Relaxed structures: Pm-3m ScAl3(110) on Im-3m Nb(110)

2 cells of ScAl3(110) on 6 of Nb(110), with [1-10] along [1-1-1]; the film is strained by −1.1% and −1.1% in the plane and +0.9% along its normal. The learned potential PET-MAD placed the film on the substrate, for up to three pairs of terminations. DFT then relaxed up to 6 Å on each side of the interface, with the rest of the substrate held and the rest of the film rigid, and the same atoms of each slab alone.

The interface (24 Al, 30 Nb and 8 Sc atoms), relaxed in r2SCAN+rVV10:
62
Lattice="-5.7058 0 0 0 -8.0692 0 0 0 34.56" pbc="T T F"
Nb -3.806 -5.383 6.526
Nb -0.953 -5.383 6.526
Nb -4.757 -2.694 6.526
Nb -1.904 -2.694 6.526
Nb -2.855 -0.004 6.526
Nb -0.003 -0.004 6.526
Nb -4.757 -6.726 8.752
Nb -1.904 -6.726 8.752
Nb -2.855 -4.036 8.752
Nb -0.002 -4.036 8.752
Nb -3.806 -1.346 8.752
Nb -0.953 -1.346 8.752
Nb -3.804 -5.38 11.099
Nb -0.951 -5.38 11.099
Nb -4.755 -2.69 11.099
Nb -1.902 -2.69 11.099
Nb -2.853 0 11.099
Nb 0 0 11.099
Nb -2.853 -4.035 13.319
Nb 0 -4.034 13.348
Nb -4.74 -6.745 13.398
Nb -1.879 -6.746 13.411
Nb -3.827 -1.321 13.407
Nb -0.968 -1.321 13.395
Nb -3.729 -5.358 15.57
Nb -0.861 -5.306 15.633
Nb -4.855 -2.762 15.627
Nb -1.987 -2.71 15.57
Nb -2.846 -8.068 15.847
Nb -5.697 -8.068 15.884
Al -4.385 -6.473 17.841
Al -1.273 -1.621 17.832
Al -1.541 -6.502 17.861
Al -2.83 -4.054 17.925
Al -4.109 -1.6 17.85
Sc -5.684 -4.051 18.86
Al -2.828 -0.017 19.486
Sc -5.679 -0.021 19.599
Al -4.236 -5.996 20.687
Al -1.43 -5.986 20.705
Al -4.226 -2.123 20.703
Al -1.423 -2.111 20.686
Al -5.682 -4.053 22.08
Sc -2.829 -4.054 22.238
Sc -2.829 -0.02 22.249
Al -5.682 -0.019 22.279
Al -4.247 -6.071 23.697
Al -1.411 -6.072 23.697
Al -4.247 -2.037 23.697
Al -1.411 -2.037 23.697
Sc -5.683 -4.053 25.082
Sc -5.683 -0.018 25.082
Al -2.828 -4.052 25.159
Al -2.828 -0.017 25.159
Al -4.261 -6.07 26.636
Al -1.392 -6.069 26.638
Al -4.261 -2.035 26.636
Al -1.392 -2.035 26.638
Al -5.679 -4.053 28.028
Al -5.679 -0.018 28.028
Sc -2.829 -4.052 28.076
Sc -2.829 -0.017 28.076

The strained slab of Pm-3m ScAl3(110) alone (24 Al and 8 Sc atoms), relaxed in r2SCAN+rVV10:
32
Lattice="-5.7058 0 0 0 -8.0692 0 0 0 24" pbc="T T F"
Al -4.205 -6.07 6.933
Al -1.463 -6.07 6.934
Al -4.205 -2.035 6.933
Al -1.462 -2.035 6.934
Al -2.834 -4.052 8.159
Al -2.834 -0.018 8.159
Sc -5.687 -4.053 8.366
Sc -5.687 -0.018 8.367
Al -4.238 -6.07 9.755
Al -1.429 -6.07 9.755
Al -4.238 -2.035 9.755
Al -1.429 -2.035 9.755
Al -5.686 -4.053 11.21
Sc -2.833 -4.053 11.232
Al -5.686 -0.018 11.21
Sc -2.833 -0.018 11.232
Al -4.251 -6.07 12.701
Al -1.415 -6.071 12.7
Al -4.251 -2.036 12.701
Al -1.415 -2.037 12.7
Sc -5.686 -4.052 14.086
Sc -5.686 -0.018 14.086
Al -2.832 -4.051 14.162
Al -2.832 -0.016 14.162
Al -4.264 -6.069 15.64
Al -1.396 -6.069 15.641
Al -4.264 -2.034 15.64
Al -1.396 -2.034 15.641
Al -5.682 -4.052 17.032
Al -5.682 -0.017 17.032
Sc -2.832 -4.051 17.079
Sc -2.832 -0.016 17.079

The interface (24 Al, 30 Nb and 8 Sc atoms), relaxed in r2SCAN+rVV10:
62
Lattice="-5.7058 0 0 0 -8.0692 0 0 0 35.84" pbc="T T F"
Nb -3.806 -5.383 7.105
Nb -0.953 -5.383 7.105
Nb -4.757 -2.694 7.105
Nb -1.904 -2.694 7.105
Nb -2.855 -0.004 7.105
Nb -0.003 -0.004 7.105
Nb -4.757 -6.726 9.33
Nb -1.904 -6.726 9.33
Nb -2.855 -4.036 9.33
Nb -0.002 -4.036 9.33
Nb -3.806 -1.346 9.33
Nb -0.953 -1.346 9.33
Nb -3.804 -5.38 11.677
Nb -0.951 -5.38 11.677
Nb -4.755 -2.69 11.677
Nb -1.902 -2.69 11.677
Nb -2.853 0 11.677
Nb 0 0 11.677
Nb -3.801 -1.372 13.934
Nb -0.949 -1.351 13.936
Nb -4.771 -6.699 13.965
Nb -1.933 -6.688 13.987
Nb -5.687 -4.064 13.987
Nb -2.821 -4.079 14.003
Nb -0.179 -0.032 16.122
Nb -4.572 -2.664 16.182
Nb -3.064 -0.07 16.201
Nb -1.687 -2.657 16.256
Nb -3.799 -5.455 16.464
Nb -0.931 -5.36 16.454
Al -2.214 -7.077 18.507
Al -2.461 -3.873 18.538
Sc -5.079 -7.395 18.63
Sc -5.308 -3.607 18.654
Al -3.712 -1.491 19.829
Al -0.944 -1.445 19.865
Al -3.791 -5.49 20.177
Al -0.887 -5.509 20.183
Al -5.182 -7.586 21.493
Sc -2.339 -7.56 21.477
Al -5.198 -3.422 21.505
Sc -2.337 -3.446 21.491
Al -3.767 -1.471 22.947
Al -0.909 -1.467 22.947
Al -3.764 -5.504 22.956
Al -0.91 -5.509 22.953
Sc -5.191 -7.523 24.42
Al -2.337 -7.522 24.411
Sc -5.191 -3.488 24.42
Al -2.337 -3.487 24.411
Al -3.782 -5.505 25.888
Al -0.893 -5.505 25.886
Al -3.782 -1.471 25.888
Al -0.893 -1.471 25.886
Sc -2.338 -7.522 27.272
Sc -2.338 -3.488 27.272
Al -5.191 -7.522 27.496
Al -5.191 -3.487 27.496
Al -3.824 -5.503 28.724
Al -0.853 -5.504 28.727
Al -3.824 -1.468 28.724
Al -0.853 -1.469 28.727

The strained slab of Pm-3m ScAl3(110) alone (24 Al and 8 Sc atoms), relaxed in r2SCAN+rVV10:
32
Lattice="-5.7058 0 0 0 -8.0692 0 0 0 24" pbc="T T F"
Sc -5.184 -7.553 6.942
Sc -5.184 -3.52 6.942
Al -2.331 -7.553 6.959
Al -2.331 -3.519 6.959
Al -3.754 -5.537 8.363
Al -0.908 -5.537 8.363
Al -3.754 -1.502 8.362
Al -0.908 -1.502 8.362
Al -5.184 -7.554 9.846
Al -5.184 -3.519 9.846
Sc -2.331 -7.554 9.895
Sc -2.331 -3.519 9.895
Al -3.772 -5.537 11.284
Al -0.89 -5.537 11.284
Al -3.772 -1.502 11.284
Al -0.89 -1.502 11.284
Sc -5.185 -7.555 12.772
Al -2.33 -7.554 12.762
Sc -5.185 -3.52 12.772
Al -2.33 -3.52 12.762
Al -3.775 -5.538 14.239
Al -0.887 -5.537 14.238
Al -3.775 -1.503 14.239
Al -0.887 -1.503 14.238
Sc -2.332 -7.555 15.623
Sc -2.332 -3.52 15.623
Al -5.184 -7.554 15.848
Al -5.184 -3.519 15.848
Al -3.817 -5.535 17.076
Al -0.846 -5.536 17.079
Al -3.817 -1.5 17.076
Al -0.846 -1.501 17.079
